Relaxed surfaces of Cs3W2Si2N8 (I-42d)

Miller indices refer to the conventional cell with roughly a = 8.2 Å, c = 16.5 Å. A slab's termination, or an adsorbate's site, needn't be the most stable one. Unless it was free, the lattice is the bulk crystal's, which may come from another functional.

A (112) slab (18 Cs, 48 N, 12 Si and 12 W atoms), relaxed in r2SCAN with the first 34 atoms held:
90
Lattice="10.0786 0 0 0 11.6732 0 0 0 30.6549" pbc="T T F"
Cs 3.428 0.162 12.684
Cs 8.467 2.756 12.684
Cs 3.24 5.675 12.948
Cs 8.279 8.917 12.948
Si 0.001 0 14.028
Si 5.04 2.918 14.028
Si 10.016 5.837 13.983
Si 4.977 8.755 13.983
N 8.455 0.002 14.601
N 0.804 1.407 14.596
N 5.844 1.512 14.596
N 3.415 2.916 14.601
N 5.841 4.325 14.6
N 0.746 4.429 14.56
N 8.399 5.839 14.56
N 0.748 7.245 14.556
N 5.788 7.347 14.556
N 3.36 8.752 14.56
N 5.785 10.163 14.56
N 0.801 10.267 14.6
W 1.658 2.943 15.175
W 6.669 5.862 15.216
W 1.629 8.73 15.216
W 6.698 11.648 15.175
Cs 3.318 0 16.385
Cs 8.358 2.918 16.385
N 1.609 2.921 17.025
N 6.649 11.671 17.025
N 6.705 5.834 17.064
N 1.666 8.757 17.064
Cs 0.048 5.999 17.443
Cs 5.087 8.593 17.443
Cs 4.899 3.08 17.707
Cs 9.939 11.511 17.707
Cs 6.714 0 8.248
Si 3.317 0.01 9.624
Si 8.374 2.929 9.628
N 4.178 1.401 9.708
N 9.154 1.488 9.713
Si 3.368 5.839 9.706
Si 8.405 8.756 9.727
N 4.165 10.275 9.684
N 6.739 2.889 9.755
N 9.163 4.347 9.759
N 1.738 5.873 9.815
N 4.182 7.259 9.826
N 6.763 8.79 9.752
N 9.183 10.195 9.797
N 1.703 11.648 9.83
N 4.198 4.441 9.856
N 9.206 7.351 9.892
W 10.042 0.037 10.436
W 5.009 2.891 10.43
W 0.005 5.801 10.423
W 5.029 8.796 10.398
Cs 6.698 5.842 11.45
Cs 1.661 8.755 11.451
N 10.044 5.799 12.235
N 4.996 8.795 12.218
N 10.059 0.017 12.257
N 5.043 2.894 12.254
Si 1.597 2.928 18.738
Si 6.646 11.668 18.739
Si 6.69 5.831 18.78
Si 1.646 8.763 18.775
N 5.042 0.022 19.293
N 7.446 1.379 19.337
N 2.409 1.544 19.318
N 0.004 2.921 19.337
N 2.382 4.329 19.317
N 2.418 10.165 19.349
N 7.442 10.286 19.345
N 7.48 4.44 19.371
N 5.086 5.825 19.368
N 7.511 7.196 19.381
N 2.413 7.372 19.378
N 0.037 8.756 19.353
W 3.305 5.833 19.938
W 3.302 0.023 19.952
W 8.33 2.893 19.99
W 8.343 8.767 19.954
Cs 10.009 5.843 21.335
N 3.314 0.034 21.745
N 3.233 5.789 21.735
N 8.376 2.947 21.784
N 8.397 8.722 21.751
Cs 1.764 2.629 22.192
Cs 6.292 5.763 22.223
Cs 1.787 9.081 22.204
Cs 6.641 11.66 22.159

A (112) slab (18 Cs, 48 N, 12 Si and 12 W atoms), relaxed in r2SCAN with the first 34 atoms held:
90
Lattice="10.0786 0 0 0 11.6732 0 0 0 30.3909" pbc="T T F"
Cs 6.808 5.999 12.684
Cs 1.768 8.593 12.684
Cs 1.581 3.08 12.948
Cs 6.62 11.511 12.948
Si 3.318 0 13.983
Si 8.357 2.918 13.983
Si 3.381 5.837 14.028
Si 8.42 8.755 14.028
N 1.701 0.003 14.56
N 4.129 1.408 14.556
N 9.168 1.51 14.556
N 6.74 2.916 14.56
N 9.165 4.326 14.56
N 4.182 4.43 14.6
N 1.756 5.839 14.601
N 4.185 7.243 14.596
N 9.224 7.348 14.596
N 6.795 8.752 14.601
N 9.221 10.162 14.6
N 4.126 10.265 14.56
W 10.049 0.025 15.216
W 5.009 2.893 15.216
W -0.001 5.812 15.175
W 5.038 8.78 15.175
Cs 6.698 5.837 16.385
Cs 1.659 8.755 16.385
N 10.029 5.834 17.025
N 4.989 8.758 17.025
N 5.046 2.921 17.064
N 0.007 11.671 17.064
Cs 3.428 0.162 17.443
Cs 8.467 2.756 17.443
Cs 3.24 5.675 17.707
Cs 8.279 8.917 17.707
Cs 0.004 5.807 8.296
Cs 5.043 8.785 8.296
Si 6.698 5.828 9.641
N 2.481 7.34 9.636
N 7.52 7.251 9.636
Si 1.659 8.764 9.641
Si 6.736 0.001 9.723
N 0.059 2.948 9.72
Si 1.697 2.918 9.723
N 7.537 4.429 9.682
N 5.071 5.871 9.733
N 0.032 8.721 9.733
N 2.498 10.162 9.682
N 5.098 11.643 9.72
N 7.549 1.403 9.845
N 2.509 1.515 9.845
N 2.477 4.358 9.755
N 7.516 10.233 9.755
W 8.41 2.946 10.395
W 3.339 5.865 10.404
W 8.378 8.726 10.404
W 3.371 11.646 10.395
Cs 10.074 0.002 11.596
Cs 5.035 2.916 11.596
N 8.383 2.954 12.193
N 3.368 5.852 12.207
N 8.407 8.74 12.207
N 3.344 11.637 12.193
Si 10.021 5.885 18.731
Si 4.982 8.706 18.731
Si 10.065 0.022 18.8
Si 5.026 2.897 18.8
N 0.747 1.456 19.313
N 5.787 1.463 19.313
N 0.757 4.512 19.307
N 8.414 5.866 19.264
N 0.71 7.285 19.318
N 5.75 7.307 19.318
N 3.374 8.726 19.264
N 5.796 10.079 19.307
N 3.416 2.922 19.367
N 5.876 4.244 19.387
N 0.837 10.347 19.387
N 8.456 11.67 19.367
W 1.619 2.987 19.913
W 6.659 11.604 19.913
W 6.697 5.824 19.967
W 1.658 8.767 19.967
Cs 3.129 0.256 21.731
Cs 8.168 2.662 21.731
N 1.459 2.976 21.701
N 6.868 5.878 21.749
N 1.829 8.714 21.749
N 6.498 11.616 21.701
Cs 0.109 6.098 22.219
Cs 5.148 8.493 22.219

A (110) slab (12 Cs, 32 N, 8 Si and 8 W atoms), relaxed in r2SCAN:
60
Lattice="10.0786 0 0 -3.3184 9.5166 0 0 0 28.1581" pbc="T T F"
Cs 2.148 5.609 7.248
N 1.088 3.038 8.436
N 4.277 7.435 8.379
N 6.723 0.636 9.519
Cs 3.181 1.261 9.526
N 8.385 2.936 9.614
N 1.623 7.733 9.631
N 0.001 5.439 9.674
Cs 6.7 5.998 9.708
W 3.447 8.258 9.701
W 0.084 3.557 9.799
Si 6.979 2.185 9.967
Si 0.252 6.988 10.109
N 5.873 2.942 10.94
N -0.863 7.815 10.986
N 0.91 2.948 11.343
N 4.22 7.748 11.303
Cs 1.742 9.478 12.542
Cs 8.613 1.233 12.582
W 5.102 3.569 12.558
N 5.095 5.4 12.597
W -1.672 8.313 12.612
N 1.714 0.633 12.721
Si 1.757 2.352 12.71
N 3.394 2.888 12.656
Si 5.06 7.128 12.655
N 6.671 7.737 12.673
Cs 1.855 5.71 12.864
N 6.05 2.908 13.99
N -0.755 7.637 14.048
N 4.285 7.637 14.11
N 1.011 2.908 14.169
Cs 6.894 5.71 15.295
N 6.753 0.633 15.437
Si 6.796 2.352 15.448
N 8.433 2.888 15.502
Si 0.021 7.128 15.503
N 1.632 7.737 15.485
W 3.367 8.313 15.546
Cs 3.574 1.233 15.576
W 0.063 3.569 15.6
N 0.055 5.4 15.561
Cs -3.298 9.478 15.616
N 5.949 2.948 16.815
N -0.819 7.748 16.855
N 0.834 2.942 17.218
N 4.176 7.815 17.173
Si 5.292 6.988 18.049
Si 1.94 2.185 18.191
W 5.123 3.557 18.359
Cs 1.661 5.998 18.45
N 3.346 2.936 18.544
N 5.04 5.439 18.484
N 6.663 7.733 18.528
W -1.592 8.258 18.457
N 1.684 0.636 18.639
Cs 8.22 1.261 18.632
N 6.127 3.038 19.722
N -0.762 7.435 19.779
Cs 7.187 5.609 20.91

A (102) slab (24 Cs, 64 N, 16 Si and 16 W atoms), relaxed in r2SCAN:
120
Lattice="8.2542 0 0 0 23.2932 0 0 0 28.1835" pbc="T T F"
Cs 6.805 23.209 7.325
Cs 6.863 17.435 7.361
N 7.387 2.653 8.363
N 7.411 8.719 8.4
N 7.365 20.338 8.423
N 7.419 14.745 8.506
Cs 1.899 8.721 9.404
Cs 1.87 2.949 9.513
N 5.129 4.356 9.566
N 5.172 13.035 9.631
N 5.084 18.836 9.571
N 5.12 21.859 9.61
N 5.098 1.36 9.693
W 6.273 2.846 9.719
N 5.191 7.198 9.743
N 5.089 10.199 9.651
N 5.09 16.053 9.684
W 6.293 8.734 9.76
Cs 1.987 14.519 9.767
W 6.255 14.574 9.831
W 6.228 20.333 9.787
Cs 1.976 20.35 9.82
Si 4.47 5.768 10.043
Si 4.429 11.641 10.029
Si 4.368 17.462 10.085
Si 4.399 23.236 10.108
N 3.089 5.767 10.957
N 3.087 11.652 10.998
N 2.995 17.477 10.987
N 2.998 23.244 10.968
N 7.252 2.891 11.289
N 7.31 8.798 11.312
N 7.235 14.565 11.402
N 7.208 20.3 11.353
Cs 4.174 2.868 12.542
Cs 4.162 8.717 12.541
N 1.024 1.477 12.639
N 1.041 4.281 12.623
W 2.076 5.797 12.559
N 1.079 7.34 12.619
W 2.112 11.671 12.616
Cs 6.363 11.766 12.613
W 2.078 17.458 12.636
W 2.034 23.238 12.596
Si 0.03 2.876 12.653
Si 0.082 8.75 12.68
N 1.084 10.149 12.71
N 1.032 13.15 12.715
Si 0.035 14.563 12.748
N 1.027 15.96 12.738
Cs 6.229 17.446 12.692
N 0.996 18.935 12.73
Si 8.245 20.329 12.715
N 0.982 21.739 12.666
Cs 6.559 5.814 12.821
Cs 6.433 23.169 12.849
N 3.246 5.796 13.973
N 3.192 23.287 14.015
N 7.336 2.885 14.098
N 7.382 8.705 14.123
N 3.255 11.637 14.061
N 3.209 17.456 14.085
N 7.373 14.545 14.21
N 7.319 20.348 14.168
Cs 2.306 20.466 15.335
N 5.154 4.382 15.446
Si 4.163 5.779 15.435
Cs 2.432 14.527 15.362
Si 4.118 0.013 15.469
N 5.123 1.407 15.454
Cs 2.102 2.896 15.491
W 6.205 2.883 15.547
N 5.159 7.191 15.468
N 5.211 10.193 15.473
Si 4.209 11.591 15.504
Si 4.157 17.466 15.531
N 5.151 18.864 15.544
N 5.109 21.895 15.517
Cs 2.236 8.575 15.571
W 6.239 8.671 15.568
Cs 0.035 11.625 15.642
N 5.206 13.002 15.564
W 6.203 14.545 15.624
N 5.169 16.06 15.56
Cs 0.047 17.474 15.641
W 6.161 20.397 15.587
N 3.081 0.042 16.831
N 3.108 5.776 16.782
N 3.183 11.543 16.871
N 3.125 17.45 16.894
N 7.122 2.864 17.196
N 7.214 8.689 17.186
N 7.216 14.575 17.226
N 7.125 20.391 17.216
Si 0.241 2.88 18.099
Si 0.343 14.573 18.14
Si 0.272 20.399 18.075
Si 0.302 8.7 18.154
W 2.101 0.008 18.396
W 2.128 5.768 18.353
Cs 6.114 5.822 18.416
W 2.166 11.607 18.423
N 1.064 13.144 18.44
Cs 6.103 23.285 18.364
N 0.963 4.288 18.5
N 0.962 10.143 18.533
W 2.146 17.496 18.464
N 0.971 18.982 18.491
N 0.957 1.505 18.613
N 1.045 7.306 18.552
N 1.002 15.985 18.618
N 0.993 21.776 18.573
Cs 5.997 17.392 18.67
Cs 6.026 11.62 18.779
N 3.292 5.596 19.678
N 3.238 0.004 19.76
N 3.284 11.623 19.784
N 3.26 17.688 19.82
Cs 2.736 2.907 20.823
Cs 2.677 20.426 20.858

A (111) slab (24 Cs, 64 N, 16 Si and 16 W atoms), relaxed in r2SCAN with the first 50 atoms held:
120
Lattice="11.6732 0 0 -5.8366 17.4388 0 0 0 28.8757" pbc="T T F"
Cs 2.756 3.835 12.172
N 2.921 9.238 12.315
N -2.916 9.303 12.339
N 2.916 0.484 12.414
N 8.752 0.549 12.436
Si 5.837 5.788 12.694
Si 0 5.861 12.72
Cs -2.918 14.544 12.707
N 4.429 6.725 13.024
N 7.245 6.723 13.028
N -1.407 6.789 13.047
N 1.407 6.788 13.051
Cs 5.675 16.534 13.242
W 2.943 7.752 13.418
W 8.73 7.769 13.371
Cs 0.162 16.426 13.547
N 5.834 4.39 13.69
N -0.002 4.454 13.714
N 0.003 13.075 13.789
N 5.839 13.14 13.811
Si 2.918 0.94 14.069
Si 8.755 1.013 14.095
Cs 0 9.696 14.082
N 1.51 1.875 14.403
N 4.326 1.877 14.399
N 7.348 1.94 14.426
N 10.162 1.941 14.422
Cs 3.08 11.686 14.617
W 0.025 2.921 14.746
W 5.812 2.904 14.793
Cs -3.08 11.578 14.922
N -2.916 16.981 15.065
N 2.921 17.045 15.089
N 8.752 8.226 15.164
N 2.916 8.292 15.186
Si 0 13.531 15.444
Cs 8.755 4.848 15.457
Si 5.837 13.604 15.47
N -4.43 14.53 15.801
N -1.408 14.467 15.774
N 1.408 14.466 15.778
N 4.43 14.532 15.797
Cs 5.675 6.838 15.992
W 2.893 15.511 16.121
W -2.893 15.495 16.168
Cs 0.162 6.73 16.297
N -0.003 12.133 16.44
N 0.003 3.378 16.539
N 5.834 12.197 16.464
N 5.839 3.443 16.561
Cs 2.914 6.21 6.988
N 0.184 6.452 8.382
N 5.633 6.514 8.39
N 7.358 3.999 8.719
N 1.536 3.917 8.777
N 4.317 3.912 8.767
N 10.147 3.999 8.765
Si 8.751 3.168 8.926
Si 2.923 3.09 8.988
W 5.814 4.968 9.236
W 0.03 4.925 9.278
N 2.947 1.585 9.638
N 8.729 1.688 9.655
N -4.413 16.434 10.249
N 4.43 16.541 10.241
Si 5.813 15.664 10.327
N -1.405 16.499 10.317
N 1.409 16.593 10.295
Cs -0.059 8.604 10.39
Si 0.032 15.715 10.41
W 2.891 0.039 10.644
Cs 5.853 8.645 10.629
W 8.786 0.112 10.658
N 0.037 14.182 11.009
N 5.804 14.159 10.994
Cs 5.828 1.984 11.102
N 5.847 5.312 11.054
N 0.005 5.378 11.076
N 1.484 11.546 11.62
N 4.353 11.574 11.634
Si 2.927 10.774 11.736
N -1.484 11.638 11.663
N 7.341 11.674 11.684
Si -2.92 10.859 11.809
Cs 8.909 3.995 12.003
W 0.043 12.644 12.016
W 5.802 12.646 12.045
Si 8.751 8.626 16.838
Si 2.904 8.702 16.86
Cs 5.827 17.323 17.019
N -1.549 9.58 17.188
N 1.504 9.612 17.205
N 7.354 9.557 17.151
N 4.269 9.658 17.2
Cs 3.081 1.991 17.427
W -0.034 10.625 17.55
W 5.851 10.609 17.49
Cs 8.391 1.679 17.646
N 8.78 7.172 17.747
N 2.896 7.255 17.793
N -2.914 15.987 17.903
N 2.889 15.982 17.868
Si -0.007 4.146 18.019
Si 5.834 4.269 17.991
Cs 2.987 12.664 18.398
N 1.423 4.631 18.638
N -1.439 4.583 18.665
N 7.251 4.648 18.695
N 4.43 4.674 18.701
Cs -0.208 14.688 18.674
W 2.907 5.777 18.915
W 8.765 5.766 18.95
Cs 6.771 13.978 18.987
N 5.876 11.128 19.208
N 0.028 11.156 19.261
Cs -2.889 9.514 20.133
Cs 2.531 9.285 20.284
N 2.98 6.408 20.566
N 8.65 6.45 20.573
Cs 5.827 5.6 21.393
